Relaxed structures from a DFT study of these cases:
- an O vacancy with added 2 F near the interface of amorphous Al2O3 on amorphous InGaZn4O7
- an O vacancy near the interface of amorphous Al2O3 on amorphous InGaZn4O7

They can include metastable forms and reference structures, such as a clean host or a free molecule. Learned potentials proposed many of the starting structures, and made any amorphous part.

A periodic cell (Al52F2Ga11In11O154Zn44), relaxed in r2SCAN:
274
Lattice="11 0 0 0 11 0 0 0 25.5228" pbc="T T T"
Al 3.596 1.332 0.037
Zn 3.542 4.379 0.043
Zn 0.53 1.309 0.199
O 5.492 3.887 0.167
O 8.537 7.736 0.161
Al 10.645 4.563 0.325
Zn 2.216 6.956 0.37
Zn 10.482 7.888 0.434
Zn 5.044 8.614 0.358
Ga 6.61 0.467 0.501
O 6.976 9.702 0.576
In 7.493 5.78 0.654
O 3.167 8.828 0.783
Zn 8.608 2.227 1.406
O 2.941 5.579 1.428
O 5.933 7.186 1.396
O 3.946 1.832 1.696
O 10.412 1.502 1.84
O 7.729 3.879 2.005
O 6.852 1.311 2.117
O 10.814 4.438 2.118
O 0.845 7.583 2.089
In 7.715 8.415 2.109
In 5.672 3.136 2.285
Zn 4.424 6.472 2.367
O 8.483 6.502 2.514
Zn 1.318 5.673 2.576
Zn 2.355 8.871 2.63
Zn 10.713 10.849 2.83
O 9.531 9.304 2.967
Ga 3.057 0.913 3.057
O 1.67 10.652 3.054
Zn 0.332 2.732 3.161
O 4.784 4.795 3.294
In 8.961 4.718 3.514
Zn 10.552 7.705 3.582
O 3.77 7.863 3.617
O 6.957 9.538 3.672
Zn 6.354 0.54 3.83
O 2.157 2.409 3.773
O 4.426 10.915 3.774
O 5.431 2.42 4.434
O 1.91 5.458 4.442
Zn 5.212 8.959 4.428
Ga 8.653 9.949 4.633
O 10.211 3.322 4.7
In 3.359 3.829 4.704
O 10.286 0.102 4.824
Zn 5.662 5.728 4.758
O 9.926 6.236 4.848
O 0.953 8.391 4.875
O 7.48 4.927 5.039
Zn 2.606 7.27 5.098
Zn 1.098 10.375 5.252
O 7.687 0.385 5.38
O 6.327 7.354 5.472
Zn 4.421 0.678 5.614
Ga 8.115 6.765 5.579
In 0.32 4.849 5.746
O 8.924 8.503 5.773
Zn 9.465 1.571 5.918
O 2.565 0.398 6.087
O 4.64 4.655 6.086
In 6.479 3.275 6.161
O 5.018 9.771 6.213
O 1.832 3.638 6.643
In 10.808 8.107 6.661
O 3.296 7.716 6.835
Zn 6.639 10.789 6.923
Zn 1.558 1.688 7.002
O 5.492 1.478 7.083
O 8.247 2.526 7.123
Zn 5.443 8.13 7.212
F 8.458 6.175 7.295
Zn 3.03 9.685 7.278
O 0.531 6.224 7.401
O 0.936 9.691 7.355
O 10.748 1.553 7.577
Zn 4.682 5.137 7.966
O 6.234 4.026 8.216
Zn 2.347 6.854 8.242
O 6.709 9.625 8.441
Zn 9.734 2.955 8.531
Ga 1.983 3.882 8.51
O 5.622 6.763 8.548
F 9.715 7.994 8.454
Zn 4.26 1.268 8.56
Zn 0.126 10.905 8.625
Zn 7.012 2.329 8.738
O 2.602 2.182 8.891
Zn 7.264 5.608 8.905
O 3.878 10.385 8.904
Zn 10.316 5.799 8.985
O 3.118 5.175 9.126
O 0.412 4.012 9.415
O 8.831 4.575 9.38
In 8.213 8.88 9.625
O 9.623 10.383 9.777
O 2.425 7.787 9.874
O 5.727 1.413 9.956
O 8.567 2.127 10.064
Zn 5.657 10.342 10.076
O 1.22 0.057 10.263
O 7.582 7.1 10.444
Zn 5.53 7.323 10.387
O 10.669 6.787 10.586
In 2.877 9.696 10.649
Ga 8.654 0.54 10.939
In 2.156 1.794 10.993
Ga 8.415 3.722 11.104
Zn 3.53 5.131 11.222
Ga 1.274 7.291 11.19
O 4.813 8.914 11.238
O 7.335 10.288 11.24
O 6.598 3.959 11.344
Ga 5.438 2.509 11.394
Zn 0.391 4.543 11.371
Zn 10.882 10.104 11.45
O 3.744 3.226 11.539
O 3.514 0.382 11.8
Zn 9.051 6.89 11.764
O 4.976 6.2 11.942
O 9.569 4.862 11.96
O 1.842 5.767 12.136
O 1.27 8.899 12.073
O 0.746 2.771 12.187
O 9.838 0.477 12.311
O 9.432 8.667 12.596
Zn 6.49 5.346 12.782
O 8.416 2.575 12.851
Zn 4.746 7.902 12.972
Zn 7.792 9.589 13.042
O 5.662 1.624 13.112
Ga 10.205 2.102 13.2
Al 4.142 0.553 13.407
O 8.005 6.278 13.63
Zn 0.026 8.594 13.678
Zn 9.656 5.325 13.87
O 3.041 7.552 13.894
Al 2.06 6.073 14.047
Ga 7.116 2.428 14.119
Zn 1.627 2.696 14.143
Zn 4.335 3.282 14.055
O 6.354 8.359 14.093
O 0.25 6.679 14.241
O 3.24 1.672 14.317
O 6.195 4.088 14.33
O 2.744 4.419 14.274
O 4.238 10.001 14.318
O 0.257 1.3 14.444
O 10.443 3.722 14.433
O 7.221 10.661 14.589
O 1.241 9.64 14.835
Al 2.866 8.947 14.942
Al 7.558 7.346 14.989
Al 5.794 9.784 15.248
Al 0.381 0.021 15.554
O 7.797 1.903 15.771
O 9.038 7.85 15.84
O 9.723 10.44 15.941
Al 8.137 0.197 15.971
O 4.351 5.694 16.018
O 1.854 6.026 16.011
Al 10.755 3.766 16.136
Al 5.901 4.784 16.058
Al 0.218 6.717 16.069
O 4.602 3.253 16.16
Al 2.982 4.418 16.166
O 6.812 6.385 16.235
O 1.488 3.262 16.274
O 5.33 0.167 16.544
O 10.118 5.429 16.597
O 3.191 8.445 16.591
O 6.368 8.906 16.689
O 7.399 4.164 16.981
Al 9.738 8.984 16.962
O 0.9 0.525 17.08
Al 4.832 1.784 17.1
O 0.336 8.206 17.065
O 9.844 2.86 17.264
Al 3.491 6.492 17.401
Al 1.606 1.994 17.541
Al 7.949 2.538 17.535
Al 8.547 5.382 17.542
O 7.737 0.02 17.716
Al 6.406 7.463 17.795
Al 1.928 8.669 17.827
O 3.279 1.535 17.934
O 3.069 4.72 17.947
Al 6.078 10.252 17.973
O 6.158 2.335 18.201
O 5.005 6.566 18.437
O 7.767 6.605 18.571
O 2.403 7.202 18.62
O 9.473 9.433 18.664
O 1.082 2.931 18.941
O 2.217 10.04 18.851
O 8.761 1.905 19.111
Al 10.181 3.071 19.115
O 9.159 4.579 19.095
O 5.969 8.825 19.071
Al 8.93 0.142 19.24
O 5.083 0.14 19.321
Al 3.322 0.353 19.259
Al 2.494 4.178 19.499
Al 5.726 3.086 19.719
O 6.433 4.683 20.048
O 3.926 3.084 20.106
O 1.109 5.293 20.064
Al 5.168 5.92 20.072
O 0.713 8.41 20.147
Al 9.986 8.498 20.059
Al 8.163 5.62 20.15
O 10.66 0.255 20.262
Al 1.998 6.959 20.328
Al 1.167 10.144 20.423
O 9.328 6.984 20.467
O 7.741 10.791 20.55
O 3.547 5.561 20.634
Al 5.017 8.633 20.558
O 2.432 0.424 20.798
Al 6.093 0.333 20.865
O 10.503 3.03 20.952
O 3.288 8.322 20.975
O 5.896 2.059 21.149
O 5.832 7.148 21.181
Al 0.54 4.368 21.424
O 9.504 9.18 21.642
Al 10.722 1.427 21.672
O 5.269 9.974 21.65
Al 4.247 2.611 21.845
O 2.153 3.757 22.04
O 8.342 5.54 22.018
O 1.806 6.629 22.138
Al 9.008 7.287 22.188
Al 8.385 10.47 22.224
O 0.93 10.061 22.363
O 9.21 1.117 22.521
Al 3.257 5.321 22.506
Al 2.328 0.31 22.588
Al 2.949 8.056 22.748
O 3.943 1.135 22.777
O 4.684 4.066 22.811
O 1.045 1.606 22.938
O 6.811 0.306 22.98
O 10.755 4.811 22.966
O 7.608 7.929 22.997
Al 5.949 7.207 23.073
O 4.185 6.813 23.156
Al 8.921 4.572 23.335
O 10.412 7.485 23.278
O 7.521 3.363 23.392
Al 10.592 9.301 23.375
Al 5.044 10.546 23.379
Al 7.87 1.645 23.542
O 3.233 9.831 23.487
Al 0.792 6.346 23.66
Al 1.619 3.251 23.772
O 8.939 9.935 23.893
Al 6.008 4.201 23.995
O 2.25 5.076 24.089
O 5.727 8.855 24.083
O 6.508 5.864 24.191
O 1.912 7.851 24.226
Al 7.679 8.87 24.552
O 2.996 2.724 24.761
Al 2.091 9.555 25.011
O 5.02 0.391 25.076
O 0.362 3.138 25.102
O 9.038 4.727 25.113
O 0.269 9.527 25.09
O 7.984 1.438 25.264
O 0.314 6.133 25.43
O 2.151 0.306 25.499

A periodic cell (Al52F2Ga11In11O154Zn44, charge +1, net moment 1 μB), relaxed in r2SCAN:
274
Lattice="11 0 0 0 11 0 0 0 25.5228" pbc="T T T"
O 2.162 0.299 0.016
Al 3.601 1.331 0.046
Zn 3.55 4.373 0.041
Zn 0.535 1.306 0.188
O 5.494 3.88 0.171
O 8.547 7.746 0.174
Al 10.655 4.567 0.33
Zn 2.255 6.931 0.335
Zn 10.5 7.891 0.422
Zn 5.056 8.62 0.362
Ga 6.623 0.477 0.494
O 6.985 9.711 0.587
In 7.512 5.801 0.655
O 3.177 8.815 0.786
Zn 8.618 2.246 1.398
O 2.958 5.577 1.437
O 5.951 7.198 1.42
O 3.953 1.838 1.707
O 10.419 1.509 1.845
O 7.734 3.899 2.011
O 6.863 1.324 2.114
O 10.82 4.447 2.129
O 0.845 7.589 2.101
In 7.726 8.435 2.117
In 5.68 3.143 2.27
Zn 4.437 6.471 2.369
O 8.509 6.531 2.542
Zn 1.328 5.689 2.568
Zn 2.358 8.862 2.618
Zn 10.718 10.857 2.823
O 9.537 9.317 2.994
Ga 3.057 0.913 3.053
O 1.675 10.643 3.079
Zn 0.332 2.739 3.161
O 4.793 4.79 3.312
In 8.967 4.732 3.519
Zn 10.548 7.696 3.576
O 3.781 7.864 3.628
O 6.968 9.559 3.697
Zn 6.367 0.543 3.816
O 2.156 2.404 3.787
O 4.431 10.919 3.781
O 5.455 2.395 4.444
O 1.917 5.472 4.448
Zn 5.212 8.972 4.421
Ga 8.671 9.957 4.649
O 10.205 3.326 4.71
In 3.349 3.841 4.697
O 10.299 0.112 4.836
Zn 5.661 5.742 4.767
O 9.923 6.252 4.881
O 0.96 8.387 4.886
O 7.482 4.943 5.051
Zn 2.617 7.285 5.106
Zn 1.124 10.377 5.223
O 7.711 0.404 5.405
O 6.319 7.362 5.503
Zn 4.435 0.713 5.606
Ga 8.114 6.778 5.598
In 0.324 4.857 5.742
O 8.913 8.521 5.809
Zn 9.466 1.57 5.923
O 2.583 0.402 6.093
In 6.494 3.28 6.132
O 4.657 4.625 6.092
O 5.025 9.794 6.211
O 1.829 3.64 6.638
In 10.808 8.115 6.66
O 3.339 7.729 6.854
Zn 6.638 10.79 6.923
Zn 1.549 1.69 6.98
O 5.505 1.497 7.107
O 8.245 2.539 7.134
Zn 5.441 8.151 7.228
F 8.438 6.199 7.328
Zn 3.018 9.704 7.283
O 0.546 6.236 7.4
O 0.948 9.692 7.359
O 10.736 1.554 7.561
Zn 4.669 5.109 7.962
O 6.274 4.051 8.226
Zn 2.346 6.853 8.238
O 6.673 9.569 8.417
Ga 1.97 3.874 8.507
O 5.635 6.732 8.543
F 9.747 7.986 8.484
Zn 4.242 1.268 8.568
Zn 9.748 2.956 8.551
Zn 0.126 10.906 8.618
Zn 7.006 2.314 8.729
O 2.575 2.17 8.881
Zn 7.256 5.615 8.938
O 3.883 10.38 8.91
Zn 10.315 5.811 8.967
O 3.114 5.164 9.114
O 0.382 4.013 9.39
O 8.812 4.594 9.394
In 8.208 8.876 9.61
O 9.601 10.392 9.743
O 5.727 1.415 9.948
O 2.433 7.777 9.873
O 8.56 2.131 10.053
Zn 5.641 10.338 10.082
O 1.206 0.049 10.26
O 7.578 7.082 10.412
Zn 5.504 7.31 10.388
O 10.683 6.729 10.605
In 2.864 9.689 10.653
Ga 8.645 0.538 10.925
In 2.142 1.785 10.998
Ga 8.388 3.696 11.133
Zn 3.525 5.117 11.246
Ga 1.282 7.279 11.192
O 4.809 8.903 11.231
O 7.327 10.275 11.211
O 6.574 3.959 11.335
Ga 5.421 2.499 11.399
Zn 0.37 4.556 11.367
Zn 10.864 10.092 11.442
O 3.727 3.212 11.497
O 3.518 0.374 11.787
Zn 9.044 6.876 11.76
O 4.977 6.199 11.939
O 9.542 4.845 11.963
O 1.844 5.756 12.135
O 1.26 8.893 12.058
O 0.725 2.777 12.166
O 9.825 0.472 12.294
O 9.427 8.671 12.552
O 8.4 2.555 12.84
Zn 6.482 5.337 12.796
Zn 4.746 7.899 12.985
Zn 7.789 9.591 13.037
O 5.654 1.617 13.107
Ga 10.198 2.096 13.191
Al 4.135 0.542 13.402
O 8.005 6.286 13.617
Zn 0.012 8.586 13.67
Zn 9.646 5.317 13.88
O 3.034 7.547 13.883
Al 2.055 6.066 14.05
Ga 7.109 2.413 14.125
Zn 1.619 2.699 14.143
Zn 4.338 3.264 14.094
O 6.361 8.364 14.083
O 0.236 6.674 14.22
O 3.227 1.665 14.3
O 6.197 4.08 14.332
O 2.747 4.411 14.264
O 4.237 9.992 14.312
O 0.263 1.285 14.416
O 10.429 3.707 14.427
O 7.221 10.669 14.578
O 1.234 9.63 14.82
Al 2.86 8.938 14.941
Al 7.56 7.349 14.99
Al 5.795 9.788 15.249
Al 0.38 0.014 15.541
O 7.8 1.903 15.77
O 9.055 7.847 15.821
O 9.722 10.436 15.931
Al 8.138 0.196 15.97
O 4.345 5.691 16.014
O 1.834 6.015 15.988
Al 10.751 3.762 16.134
Al 5.901 4.785 16.066
Al 0.202 6.721 16.055
O 4.602 3.248 16.163
Al 2.969 4.425 16.165
O 6.806 6.387 16.224
O 1.485 3.257 16.264
O 5.334 0.165 16.541
O 10.109 5.424 16.58
O 3.19 8.436 16.587
O 6.389 8.908 16.682
O 7.4 4.164 16.983
Al 9.741 8.983 16.96
O 0.902 0.526 17.063
Al 4.835 1.781 17.11
O 0.338 8.202 17.061
O 9.842 2.858 17.264
Al 3.507 6.49 17.411
Al 1.607 1.992 17.538
Al 7.95 2.534 17.54
Al 8.556 5.369 17.55
O 7.74 0.027 17.715
Al 6.415 7.462 17.794
Al 1.927 8.663 17.829
O 3.28 1.533 17.933
O 3.063 4.723 17.941
Al 6.085 10.252 17.973
O 6.161 2.335 18.205
O 5.02 6.554 18.435
O 7.78 6.605 18.563
O 2.413 7.199 18.621
O 9.474 9.433 18.661
O 2.215 10.041 18.844
O 1.085 2.93 18.935
O 8.765 1.906 19.116
Al 10.187 3.068 19.12
O 9.169 4.578 19.1
O 5.967 8.822 19.064
Al 8.935 0.143 19.244
O 5.087 0.139 19.316
Al 3.324 0.349 19.257
Al 2.498 4.178 19.497
Al 5.733 3.09 19.724
O 3.931 3.09 20.106
O 6.444 4.687 20.052
O 1.118 5.291 20.067
Al 5.177 5.923 20.079
O 0.716 8.408 20.142
Al 9.989 8.499 20.059
Al 8.17 5.621 20.155
O 10.664 0.253 20.262
Al 2.004 6.958 20.33
Al 1.171 10.142 20.421
O 9.328 6.987 20.47
O 3.555 5.566 20.637
Al 5.022 8.637 20.56
O 7.743 10.79 20.551
O 2.437 0.423 20.795
Al 6.096 0.336 20.861
O 10.515 3.028 20.955
O 3.292 8.328 20.975
O 5.899 2.061 21.152
O 5.839 7.153 21.185
Al 0.55 4.367 21.428
O 9.509 9.18 21.645
Al 10.728 1.424 21.674
O 5.274 9.979 21.652
Al 4.25 2.616 21.848
O 2.162 3.757 22.049
O 8.35 5.542 22.025
O 1.812 6.63 22.141
Al 9.012 7.29 22.192
Al 8.388 10.472 22.225
O 0.938 10.059 22.36
O 9.216 1.118 22.52
Al 3.265 5.325 22.509
Al 2.336 0.31 22.584
Al 2.952 8.063 22.746
O 3.947 1.139 22.779
O 4.692 4.071 22.817
O 1.05 1.602 22.947
O 6.817 0.31 22.989
O 10.767 4.81 22.973
O 7.614 7.928 23.007
Al 5.954 7.212 23.078
O 4.19 6.822 23.162
Al 8.931 4.574 23.34
O 10.415 7.487 23.287
O 7.531 3.369 23.4
Al 10.598 9.305 23.372
Al 5.051 10.555 23.381
Al 7.878 1.65 23.54
O 3.238 9.838 23.495
Al 0.795 6.348 23.658
Al 1.623 3.25 23.776
O 8.946 9.939 23.896
Al 6.017 4.205 23.999
O 2.262 5.082 24.098
O 5.737 8.862 24.091
O 6.507 5.87 24.208
O 1.914 7.858 24.225
Al 7.686 8.877 24.555
O 2.994 2.719 24.77
Al 2.099 9.557 25.017
O 5.027 0.396 25.083
O 0.366 3.139 25.109
O 9.048 4.736 25.12
O 0.276 9.537 25.091
O 7.999 1.446 25.265
O 0.33 6.135 25.437

A periodic cell (Al52F2Ga11In11O154Zn44), relaxed in r2SCAN:
274
Lattice="11 0 0 0 11 0 0 0 25.5228" pbc="T T T"
Al 3.614 1.337 0.007
Zn 3.55 4.409 0.047
Zn 0.542 1.319 0.191
O 5.56 3.973 0.151
Al 10.631 4.581 0.328
O 8.509 7.623 0.254
Zn 5.031 8.591 0.34
Zn 2.192 6.974 0.401
Ga 6.639 0.469 0.502
In 7.331 5.68 0.545
Zn 10.492 7.897 0.451
O 6.995 9.694 0.557
O 3.173 8.834 0.781
Zn 8.606 2.296 1.39
O 2.943 5.589 1.437
O 5.943 7.141 1.371
O 3.968 1.857 1.662
O 10.409 1.551 1.804
O 7.75 4.021 2.006
O 6.876 1.37 2.093
O 10.772 4.508 2.129
O 0.848 7.583 2.089
In 7.691 8.429 2.11
In 5.678 3.171 2.298
Zn 4.412 6.496 2.405
Zn 1.33 5.681 2.626
Zn 2.354 8.905 2.651
Zn 10.749 10.884 2.793
O 9.545 9.356 2.884
O 1.685 10.703 2.907
Ga 3.058 0.948 3.022
Zn 0.35 2.73 3.142
O 8.323 6.741 3.172
O 4.805 4.829 3.306
In 9.008 4.705 3.595
Zn 10.576 7.775 3.598
O 3.77 7.902 3.614
O 6.939 9.608 3.621
Zn 6.324 0.614 3.836
O 2.18 2.434 3.764
O 4.403 10.972 3.794
O 5.517 2.482 4.387
Zn 5.242 8.962 4.43
O 1.955 5.46 4.469
Ga 8.662 10.028 4.548
O 10.227 3.266 4.649
In 3.385 3.833 4.729
O 10.303 0.134 4.776
Zn 5.712 5.689 4.805
O 10.082 6.28 4.941
O 0.986 8.422 4.87
Ga 8.112 6.925 5.091
Zn 2.622 7.289 5.123
O 7.554 4.95 5.151
O 7.706 0.442 5.308
O 6.314 7.377 5.428
Zn 0.988 10.338 5.381
O 8.934 8.553 5.646
Zn 4.34 0.568 5.659
In 0.365 4.807 5.814
Zn 9.473 1.605 5.894
O 4.681 4.634 6.105
O 2.493 0.295 6.179
In 6.497 3.235 6.192
O 5.113 9.793 6.196
In 10.736 7.95 6.618
O 1.919 3.609 6.663
O 3.378 7.746 6.838
Zn 6.696 10.88 6.907
O 5.388 1.486 7.032
Zn 1.573 1.694 7.05
F 9.814 4.482 7.139
O 8.128 2.282 7.188
Zn 5.52 8.169 7.202
Zn 2.962 9.629 7.343
O 0.808 9.552 7.394
O 0.708 6.284 7.453
O 10.746 1.523 7.566
Zn 4.736 5.155 7.963
F 9.069 7.336 7.999
O 6.278 4.031 8.235
Zn 2.412 6.881 8.25
O 6.781 9.644 8.405
Zn 9.671 2.947 8.465
Ga 2.032 3.894 8.533
O 5.704 6.777 8.534
Zn 4.255 1.224 8.565
Zn 0.121 10.89 8.607
Zn 7.004 2.332 8.824
O 2.612 2.172 8.917
O 3.88 10.339 8.92
Zn 7.261 5.583 9.029
Zn 10.365 5.704 8.963
O 3.194 5.167 9.137
O 0.486 4.037 9.482
O 8.803 4.564 9.463
In 8.271 8.72 9.505
O 9.637 10.239 9.721
O 2.474 7.738 9.923
O 5.707 1.39 9.971
Zn 5.697 10.289 10.046
O 8.594 2.093 10.094
O 1.216 0.017 10.25
O 10.53 7.085 10.341
Zn 5.503 7.323 10.385
O 7.538 7.081 10.508
In 2.883 9.659 10.687
Ga 8.654 0.446 10.848
In 2.164 1.754 10.987
Ga 8.457 3.707 11.149
Ga 1.161 7.285 11.102
Zn 3.499 5.142 11.205
O 7.349 10.212 11.195
O 4.822 8.907 11.256
Ga 5.433 2.502 11.405
O 6.62 3.932 11.355
Zn 0.455 4.434 11.419
Zn 10.871 10.057 11.437
O 3.741 3.226 11.578
O 3.499 0.358 11.823
Zn 9.067 6.897 11.756
O 9.655 4.922 11.928
O 4.96 6.18 11.936
O 1.766 5.787 12.094
O 1.247 8.856 12.066
O 0.753 2.683 12.208
O 9.803 0.439 12.26
O 9.431 8.636 12.643
Zn 6.485 5.341 12.769
O 8.45 2.63 12.884
Zn 4.745 7.874 12.975
Zn 7.78 9.571 13.011
O 5.672 1.603 13.112
Ga 10.199 2.031 13.186
Al 4.144 0.545 13.42
O 8.01 6.232 13.634
Zn 0.035 8.584 13.689
Zn 9.674 5.295 13.859
O 3.035 7.538 13.891
Zn 4.306 3.297 14.011
Al 2.031 6.077 14.032
Ga 7.11 2.432 14.114
O 6.356 8.33 14.091
Zn 1.605 2.666 14.164
O 3.241 1.672 14.323
O 6.173 4.079 14.317
O 2.713 4.423 14.254
O 0.242 6.669 14.25
O 4.24 9.986 14.321
O 0.233 1.251 14.445
O 10.489 3.703 14.422
O 7.226 10.636 14.577
O 1.248 9.622 14.846
Al 2.872 8.93 14.944
Al 7.568 7.316 14.978
Al 5.802 9.762 15.234
Al 0.372 10.989 15.569
O 7.793 1.887 15.759
O 9.037 7.816 15.856
O 9.713 10.413 15.949
Al 8.132 0.18 15.962
Al 5.887 4.77 16.047
O 4.344 5.691 16.004
O 1.848 6.024 16.017
O 4.59 3.251 16.149
Al 10.752 3.752 16.132
Al 0.206 6.706 16.075
Al 2.975 4.415 16.151
O 6.813 6.368 16.232
O 1.487 3.246 16.272
O 5.33 0.16 16.534
O 10.111 5.41 16.595
O 3.191 8.432 16.595
O 6.371 8.899 16.683
O 7.389 4.145 16.969
Al 9.725 8.962 16.971
O 0.892 0.511 17.088
Al 4.823 1.778 17.082
O 0.33 8.197 17.074
O 9.839 2.839 17.257
Al 3.477 6.49 17.384
Al 1.602 1.982 17.539
Al 7.941 2.519 17.526
Al 8.53 5.373 17.524
O 7.732 0.019 17.713
Al 6.401 7.454 17.784
Al 1.923 8.664 17.828
O 3.276 1.522 17.928
O 3.063 4.715 17.934
Al 6.073 10.246 17.96
O 6.147 2.321 18.195
O 4.995 6.564 18.423
O 7.757 6.592 18.566
O 2.395 7.194 18.617
O 9.465 9.428 18.669
O 1.075 2.923 18.936
O 2.216 10.033 18.857
O 8.754 1.897 19.113
Al 10.172 3.062 19.109
O 9.154 4.57 19.082
O 5.97 8.82 19.061
Al 8.925 0.135 19.24
O 5.078 0.123 19.319
Al 3.319 0.349 19.259
Al 2.486 4.174 19.481
Al 5.714 3.077 19.71
O 6.424 4.674 20.042
O 3.91 3.074 20.089
O 1.106 5.283 20.064
Al 8.164 5.614 20.135
Al 5.164 5.917 20.054
Al 9.986 8.501 20.064
O 0.711 8.406 20.156
O 10.665 0.242 20.267
Al 1.994 6.953 20.323
Al 1.174 10.137 20.429
O 9.321 6.987 20.456
Al 5.011 8.635 20.541
O 3.545 5.559 20.622
O 7.746 10.782 20.559
O 2.438 0.419 20.808
Al 6.094 0.323 20.853
O 10.496 3.016 20.952
O 3.287 8.323 20.967
O 5.875 2.044 21.141
O 5.834 7.15 21.16
Al 0.543 4.348 21.419
Al 10.726 1.414 21.676
O 9.507 9.169 21.655
O 5.282 9.963 21.651
Al 4.213 2.594 21.825
O 2.159 3.746 22.036
O 8.363 5.521 21.999
O 1.805 6.629 22.131
Al 9.019 7.269 22.182
Al 8.381 10.448 22.24
O 0.933 10.058 22.377
O 9.225 1.084 22.538
Al 3.254 5.32 22.489
Al 2.327 0.306 22.607
Al 2.95 8.053 22.741
O 3.941 1.131 22.792
O 4.67 4.051 22.776
O 1.045 1.612 22.946
O 6.821 0.293 22.989
O 10.767 4.794 22.966
Al 5.944 7.211 23.032
O 7.623 7.896 23.012
O 4.185 6.81 23.136
Al 8.936 4.553 23.316
O 10.415 7.471 23.28
O 7.528 3.346 23.358
Al 10.596 9.286 23.38
Al 5.056 10.536 23.379
Al 7.88 1.631 23.538
O 3.25 9.814 23.48
Al 0.805 6.343 23.661
Al 1.632 3.264 23.779
Al 6.004 4.176 23.918
O 8.937 9.892 23.919
O 2.256 5.083 24.079
O 6.495 5.84 24.091
O 5.739 8.831 24.08
O 1.92 7.845 24.227
Al 7.686 8.816 24.575
O 3.035 2.755 24.753
Al 2.1 9.552 25.002
O 5.043 0.385 25.076
O 0.39 3.165 25.122
O 9.02 4.719 25.099
O 0.274 9.513 25.097
O 7.999 1.457 25.26
O 2.16 0.324 25.416
O 0.307 6.14 25.423
